Relaxed point defects in Hg3SeS2 (Cc)

Each is one defect in a periodic cell, named by the atoms that it adds and removes. Nearby atoms may have rearranged, and its site needn't be the most stable one. Unless it was free, the lattice is the bulk crystal's, which may come from another functional.

One interstitial O atom (Hg24OS16Se8), loosely relaxed in r2SCAN+rVV10:
49
Lattice="-6.1089 -6.3432 6.8853 -6.1089 6.3432 6.8853 -8.5297 -6.3432 -6.9116" pbc="T T T"
Hg -9.877 -7.426 -3.519
Hg -9.632 -3.134 -3.357
S -10.868 -5.27 -2.627
S -7.236 -3.123 -2.499
Hg -11.02 -5.314 -0.096
Hg -10.942 -1.139 -0.082
Hg -14.556 -11.649 -0.024
Hg -14.625 -7.512 0.032
Hg -3.721 -0.992 0.044
Hg -7.196 -3.122 0.131
Hg -14.38 -2.972 0.369
S -12.172 -7.384 0.838
Se -8.474 -5.316 0.837
S -8.508 -1.066 0.842
S -1.222 -0.998 0.822
S -4.775 -3.156 0.931
S -11.971 -3.211 0.969
Hg -12.12 1.322 3.286
Hg -12.238 -7.386 3.396
Hg -8.547 -1.057 3.401
Hg -8.403 -5.379 3.528
Hg -15.897 -5.272 3.518
Hg -4.718 -3.283 3.531
Hg -11.979 -3.335 3.614
Hg -4.815 1.145 3.588
Se -13.311 -1.035 3.857
Hg -8.349 2.86 4.122
Se -17.217 -7.433 4.181
Se -9.72 -7.515 4.294
S -13.404 -5.304 4.257
S -5.983 -5.348 4.297
S -9.571 -3.223 4.327
Se -6.032 -1.098 4.294
S -16.97 -3.14 4.393
S -9.806 0.928 4.397
S -5.914 3.184 4.626
Hg -13.179 -0.726 6.388
Hg -13.59 -5.305 6.838
Hg -9.593 -3.177 6.907
Hg -16.697 -2.909 7.076
Hg -9.732 1.07 7.069
S -14.234 -2.935 7.431
Se -18.109 -5.154 7.57
S -10.93 -1.088 7.631
Se -11.033 -5.197 7.814
S -7.22 -3.245 7.823
Se -7.191 1.106 7.761
O -13.775 -2.674 8.888
Hg -11.385 -1.218 10.078

One interstitial O atom (Hg24OS16Se8, charge -1, atomic moments summing to 0.8 μB), relaxed in r2SCAN+rVV10:
49
Lattice="-6.1089 -6.3432 6.8853 -6.1089 6.3432 6.8853 -8.5297 -6.3432 -6.9116" pbc="T T T"
Hg -9.91 -7.338 -3.437
Hg -9.814 -3.28 -3.417
S -11.17 -5.282 -2.638
S -7.362 -3.141 -2.634
Hg -11.024 -9.398 -0.081
Hg -11.023 -5.301 -0.06
Hg -7.26 -3.118 -0.063
Hg -14.542 -3.106 0.045
Hg -11.025 -1.173 0.016
Hg -3.531 -1.181 -0.024
Hg -14.599 -7.435 0.185
Se -8.515 -5.28 0.823
S -8.583 -1.136 0.754
S -12.154 -7.366 0.925
S -12.149 -3.239 0.935
S -4.866 -3.168 0.862
S -1.153 -1.052 0.908
O -7.168 1.085 2.622
Hg -8.421 -0.819 3.327
Hg -8.369 2.919 3.331
Hg -4.808 -3.32 3.424
Hg -5.081 1.092 3.38
Hg -12.187 -7.39 3.516
Hg -8.645 -5.215 3.522
Hg -12.067 -3.244 3.528
Hg -12.206 1.13 3.503
Hg -15.601 -5.191 3.563
Se -9.627 -7.566 4.209
S -17.036 -3.191 4.248
S -9.63 -3.001 4.219
Se -13.466 -1.084 4.236
Se -17.019 -7.349 4.251
S -6.146 -5.292 4.286
S -13.259 -5.287 4.448
S -9.856 1.051 4.398
S -5.975 3.288 4.438
Se -5.982 -1.201 4.452
Hg -9.617 -3.062 6.764
Hg -6.154 -5.295 6.855
Hg -13.354 -1.124 6.895
Hg -9.877 1.028 6.935
Hg -13.471 -5.288 7.132
Se -10.786 -5.272 7.584
S -14.717 -3.113 7.617
Se -18.282 -5.266 7.714
S -7.276 -3.206 7.802
S -10.955 -1.112 7.766
Se -7.334 1.102 7.807
Hg -11.021 -1.008 10.34

One interstitial N atom (Hg24NS16Se8, charge -3), loosely relaxed in r2SCAN+rVV10:
49
Lattice="-6.1089 -6.3432 6.8853 -6.1089 6.3432 6.8853 -8.5297 -6.3432 -6.9116" pbc="T T T"
Hg -9.42 -7.225 -3.541
Hg -9.341 -3.415 -3.534
S -6.961 -3.403 -2.781
S -10.886 -5.284 -2.714
Hg -7.758 -2.471 -0.209
Hg -10.739 -5.302 -0.089
Hg -10.873 -1.243 -0.081
Hg -14.567 -7.236 0.13
Hg -14.536 -3.297 0.127
Hg -3.603 -1.227 0.197
Se -8.214 -5.157 0.522
S -12.105 -7.291 0.764
S -12.102 -3.295 0.821
S -1.13 -1.09 0.798
S -5.046 -3.066 1.017
S -8.853 -0.473 1.305
N -9.488 0.953 1.974
Hg -11.839 0.979 2.856
Hg -8.485 -5.082 3.073
Hg -12.119 -7.579 3.332
Hg -12.155 -3.084 3.391
Hg -4.881 1.149 3.414
Hg -4.594 -3.283 3.549
Hg -15.75 -5.266 3.576
Se -16.902 -7.59 4.131
S -13.235 -5.334 4.114
S -6.06 -5.266 4.145
Hg -8.59 -1.076 4.092
S -16.821 -3.024 4.191
Hg -8.512 3.121 4.171
Se -9.623 -7.23 4.325
Se -13.112 -0.863 4.326
S -9.702 -3.284 4.382
Se -5.959 -1.082 4.368
S -5.981 3.198 4.432
S -9.752 1.04 4.767
Hg -13.452 -5.215 6.616
Hg -6.254 -5.321 6.726
Hg -16.818 -2.94 6.778
Se -18.3 -5.252 7.126
Hg -9.616 -3.01 7.093
Hg -14.04 -1.596 7.2
Hg -10.377 1.057 7.211
Se -10.915 -5.26 7.684
S -7.18 -3.158 7.664
S -11.168 -1.196 7.803
Se -7.536 1.083 7.819
S -15.042 -3.93 8.346
Hg -10.942 -1.039 10.347

One interstitial N atom (Hg24NS16Se8, charge -1), loosely relaxed in r2SCAN+rVV10:
49
Lattice="-6.1089 -6.3432 6.8853 -6.1089 6.3432 6.8853 -8.5297 -6.3432 -6.9116" pbc="T T T"
Hg -9.916 -7.435 -3.528
Hg -9.636 -3.061 -3.335
S -10.802 -5.259 -2.577
S -7.217 -3.078 -2.546
Hg -14.513 -11.639 -0.077
Hg -10.9 -1.049 -0.076
Hg -14.588 -7.546 0.039
Hg -11.019 -5.307 -0.032
Hg -3.694 -0.961 0.035
Hg -7.249 -3.093 0.057
Hg -14.326 -2.92 0.295
S -1.18 -0.974 0.846
S -12.147 -7.389 0.867
Se -8.45 -5.299 0.853
S -4.825 -3.104 0.928
S -8.482 -1.012 0.889
S -11.92 -3.154 0.977
Hg -12.184 1.287 3.273
Hg -12.106 -7.304 3.454
Hg -15.953 -5.368 3.544
Hg -4.837 -3.375 3.52
Hg -8.534 -1.129 3.46
Hg -8.569 2.518 3.476
Hg -8.458 -5.374 3.56
Hg -12.041 -3.31 3.584
Hg -4.738 1.186 3.709
Se -13.365 -1.028 3.942
Se -17.337 -7.463 4.204
S -13.433 -5.302 4.249
Se -9.669 -7.569 4.342
S -6 -5.476 4.267
S -17.038 -3.179 4.292
Se -6.011 -1.109 4.299
S -9.634 -3.238 4.376
S -9.882 0.822 4.513
S -6.058 3.056 4.693
Hg -12.98 -0.662 6.465
Hg -13.544 -5.262 6.824
Hg -16.594 -2.807 6.881
Hg -9.619 -3.179 6.967
Hg -9.578 1.252 7.125
S -14.14 -2.866 7.441
Se -18.064 -5.06 7.565
S -10.784 -0.982 7.7
S -7.21 -3.264 7.828
Se -7.08 1.109 7.801
Se -11.009 -5.203 7.908
N -13.77 -2.552 8.969
Hg -11.753 -1.491 9.95

One interstitial N atom (Hg24NS16Se8, charge +1, atomic moments summing to 1.3 μB), loosely relaxed in r2SCAN+rVV10:
49
Lattice="-6.1089 -6.3432 6.8853 -6.1089 6.3432 6.8853 -8.5297 -6.3432 -6.9116" pbc="T T T"
Hg -9.684 -7.361 -3.475
N -6.585 -3.127 -3.066
S -11.001 -5.367 -2.589
S -7.861 -3.127 -2.15
Hg -10.993 -5.211 -0.037
Hg -14.577 -3.107 -0.048
Hg -14.584 -7.407 0.081
Hg -10.938 -1.196 0.077
Hg -3.626 -1.089 0.197
Hg -7.21 -3.054 0.618
S -12.123 -7.388 0.749
Se -8.519 -5.307 0.92
S -12.192 -3.205 0.9
S -1.162 -1.075 0.883
S -4.766 -3.214 0.955
S -8.545 -0.982 0.962
Hg -16.335 -9.634 3.17
Hg -11.92 -7.279 3.238
Hg -11.861 1.066 3.273
Hg -15.72 -5.25 3.49
Hg -12.244 -3.227 3.49
Hg -8.532 -5.232 3.591
Hg -4.639 -3.282 3.562
Hg -8.603 -1.031 3.563
Hg -4.951 1.054 3.581
Se -17.056 -7.389 4.304
S -13.303 -5.393 4.279
S -6.069 -5.241 4.304
S -16.89 -3.144 4.294
S -9.775 -3.15 4.279
Se -6.064 -1.176 4.326
Se -13.299 -0.944 4.282
S -6.011 3.214 4.315
Se -9.613 -7.484 4.408
S -9.609 1.14 4.368
Hg -13.407 -5.356 6.827
Hg -9.734 -3.094 6.814
Hg -6.191 -5.343 6.86
Hg -16.94 -3.081 6.868
Hg -13.333 -1.102 6.93
Hg -9.838 0.998 6.914
Se -18.266 -5.254 7.585
S -14.538 -3.211 7.686
S -7.289 -3.189 7.666
Se -10.942 -5.236 7.796
S -10.932 -1.081 7.792
Se -7.303 1.097 7.755
Hg -14.476 -3.218 10.215
Hg -11.041 -0.987 10.367

One interstitial N atom (Hg24NS16Se8, charge +3), loosely relaxed in r2SCAN+rVV10:
49
Lattice="-6.1089 -6.3432 6.8853 -6.1089 6.3432 6.8853 -8.5297 -6.3432 -6.9116" pbc="T T T"
Hg -10.381 -3.998 -4.096
Hg -9.729 -7.526 -3.507
S -11.078 -5.555 -2.474
N -7.605 -2.749 -2.068
Hg -10.807 -1.143 -0.004
Hg -10.848 -5.167 0.072
Hg -14.508 -3.119 0.051
Hg -14.457 -7.346 0.266
Hg -3.655 -1.094 0.262
Hg -7.279 -3.011 0.479
Se -8.352 -5.359 0.834
S -12.027 -7.366 0.887
S -12.109 -3.162 0.863
S -4.812 -3.233 0.895
S -1.158 -1.101 0.898
S -8.494 -0.95 1.015
Hg -11.91 0.589 3.211
Hg -11.488 -6.869 3.278
Hg -8.353 2.991 3.332
Hg -16.11 -5.176 3.438
Hg -12.246 -3.218 3.416
Hg -4.636 -3.247 3.43
Hg -8.222 -5.272 3.488
Hg -5.101 0.888 3.64
Hg -8.603 -1.094 3.676
S -14.35 -8.159 3.888
S -9.747 -3.325 4.134
Se -16.809 -7.656 4.228
S -13.436 -5.44 4.175
S -5.826 -5.359 4.29
S -9.717 1.082 4.327
Se -13.396 -1.111 4.443
S -5.994 3.107 4.399
Se -9.375 -7.492 4.471
S -16.988 -3.145 4.491
Se -6.109 -1.313 4.491
Hg -9.759 -3.246 6.61
Hg -13.325 -5.454 6.68
Hg -6.189 -5.409 6.811
Hg -9.873 1.011 6.86
Hg -16.855 -3.101 7.127
Hg -13.155 -1.238 7.134
Se -18.263 -5.281 7.603
S -7.263 -3.204 7.575
S -14.438 -3.323 7.713
Se -7.327 1.099 7.749
S -10.722 -1.178 7.777
Se -10.946 -5.251 7.857
Hg -11.162 -1.2 10.253

One interstitial N atom (Hg24NS16Se8, charge -2, atomic moments summing to 0.7 μB), loosely relaxed in r2SCAN+rVV10:
49
Lattice="-6.1089 -6.3432 6.8853 -6.1089 6.3432 6.8853 -8.5297 -6.3432 -6.9116" pbc="T T T"
N -8.47 -5.274 -4.305
Hg -9.596 -7.084 -3.574
Hg -9.551 -3.493 -3.552
S -11.178 -5.297 -2.398
S -7.099 -3.069 -2.357
Hg -14.554 -3.122 -0.101
Hg -10.805 -1.186 -0.095
Hg -14.525 -7.49 -0.027
Hg -3.687 -1.188 0.01
Hg -11.091 -5.317 0.092
Hg -7.181 -3.111 0.144
Hg -14.588 -11.633 0.28
S -1.249 -1.151 0.663
S -12.144 -7.493 0.889
S -12.169 -3.132 0.858
S -8.452 -1.057 0.923
Se -8.533 -5.239 0.968
S -4.77 -3.256 0.983
Hg -12.264 -7.391 3.445
Hg -12.151 -3.295 3.404
Hg -12.438 1.085 3.37
Hg -15.925 -5.2 3.499
Hg -8.716 -1.006 3.506
Hg -4.912 1.136 3.491
Hg -8.622 3.083 3.514
Hg -8.212 -5.192 3.645
Hg -4.697 -3.225 3.575
Se -16.864 -7.601 4.144
S -16.869 -2.939 4.15
Se -9.706 -7.316 4.245
S -9.718 -3.22 4.237
Se -6.145 -1.097 4.221
S -6.149 3.221 4.233
S -13.439 -5.295 4.287
S -9.915 1.065 4.269
S -5.861 -5.288 4.498
Se -13.232 -1.204 4.529
Hg -16.878 -3.049 6.691
Hg -9.801 -3.055 6.798
Hg -9.762 1.043 6.819
Hg -13.48 -5.294 6.863
Hg -13.337 -1.068 7.16
Se -17.996 -5.263 7.546
S -7.387 -3.116 7.527
Se -10.951 -5.272 7.703
Se -7.25 1.049 7.714
S -14.564 -3.189 7.809
S -10.882 -1.013 7.851
Hg -10.917 -1.059 10.447

One interstitial N atom (Hg24NS16Se8, atomic moments summing to 0.7 μB), loosely relaxed in r2SCAN+rVV10:
49
Lattice="-6.1089 -6.3432 6.8853 -6.1089 6.3432 6.8853 -8.5297 -6.3432 -6.9116" pbc="T T T"
Hg -9.743 -7.455 -3.495
S -10.818 -5.239 -2.716
S -7.815 -2.277 -2.411
N -6.984 -3.538 -1.85
Hg -10.842 -5.096 -0.199
Hg -14.558 -11.777 0.041
Hg -14.506 -7.494 -0.024
Hg -14.602 -3.141 -0.012
Hg -10.786 -1.172 0.088
Hg -3.734 -1.178 0.091
Hg -7.029 -3.574 0.481
S -12.018 -7.352 0.551
S -12.158 -3.196 0.824
S -8.36 -1.292 0.799
S -1.228 -1.11 0.847
S -4.612 -3.346 1.049
Se -8.574 -5.54 1.084
Hg -12.293 -7.252 2.998
Hg -16.087 -9.419 3.113
Hg -8.552 -1.041 3.288
Hg -12.104 -3.097 3.389
Hg -8.389 3.015 3.472
Hg -15.695 -5.273 3.587
Hg -4.776 1.086 3.557
Hg -12.168 1.448 3.561
Hg -4.736 -3.339 3.658
Hg -8.696 -5.425 3.819
S -9.689 -3.147 4.247
Se -6.035 -1.108 4.232
Se -13.349 -0.955 4.248
Se -9.932 -7.665 4.316
Se -17.202 -7.322 4.318
S -13.259 -5.19 4.273
S -9.681 0.975 4.287
S -6.004 3.178 4.326
S -6.171 -5.305 4.373
S -16.953 -3.183 4.358
Hg -13.395 -5.518 6.808
Hg -9.758 -3.086 6.783
Hg -13.441 -1.282 6.838
Hg -9.662 0.924 6.817
Hg -16.897 -3.193 6.94
S -7.266 -3.235 7.562
S -10.98 -1.076 7.714
Se -10.905 -5.262 7.754
S -14.507 -3.382 7.776
Se -7.199 0.988 7.81
Se -18.197 -5.308 7.853
Hg -11.175 -0.989 10.237

One interstitial N atom (Hg24NS16Se8, charge +2, atomic moments summing to 0.6 μB), loosely relaxed in r2SCAN+rVV10:
49
Lattice="-6.1089 -6.3432 6.8853 -6.1089 6.3432 6.8853 -8.5297 -6.3432 -6.9116" pbc="T T T"
Hg -10.347 -3.857 -4.04
Hg -9.673 -7.409 -3.506
N -6.79 -3.103 -2.935
S -11.112 -5.517 -2.504
S -8.013 -3.125 -2.075
Hg -10.989 -1.218 -0.058
Hg -14.584 -3.144 -0.015
Hg -10.924 -5.163 0.073
Hg -14.534 -7.307 0.155
Hg -3.59 -1.005 0.217
Se -8.362 -5.009 0.696
S -12.089 -7.365 0.804
S -12.209 -3.183 0.925
Hg -7.017 -2.559 0.857
S -1.124 -1.046 0.87
S -4.695 -3.167 1.006
S -8.657 -0.821 1.049
Hg -11.902 0.851 3.101
Hg -11.84 -7.073 3.278
Hg -8.412 -5.271 3.367
Hg -15.839 -5.338 3.477
Hg -12.333 -3.179 3.527
Hg -4.549 -3.316 3.659
Hg -8.767 -0.939 3.749
Hg -5.14 0.929 3.679
S -9.771 -3.216 4.13
Se -16.729 -7.711 4.224
S -5.951 -5.371 4.177
S -13.372 -5.356 4.29
S -5.981 3.195 4.346
Se -9.543 -7.412 4.394
S -16.835 -3.177 4.36
Se -6.172 -1.307 4.392
Se -13.334 -0.929 4.387
S -9.745 1.265 4.352
Hg -9.815 -3.141 6.608
Hg -6.249 -5.329 6.698
Hg -13.373 -5.342 6.822
Hg -9.989 0.965 6.882
Hg -16.87 -3.056 6.968
Hg -13.3 -0.96 7.116
Se -18.281 -5.237 7.461
S -7.32 -3.175 7.548
S -14.475 -3.143 7.692
Se -7.403 1.107 7.747
S -10.871 -1.155 7.821
Se -10.95 -5.204 7.862
Hg -14.415 -3.177 10.201
Hg -10.742 -1.112 10.446
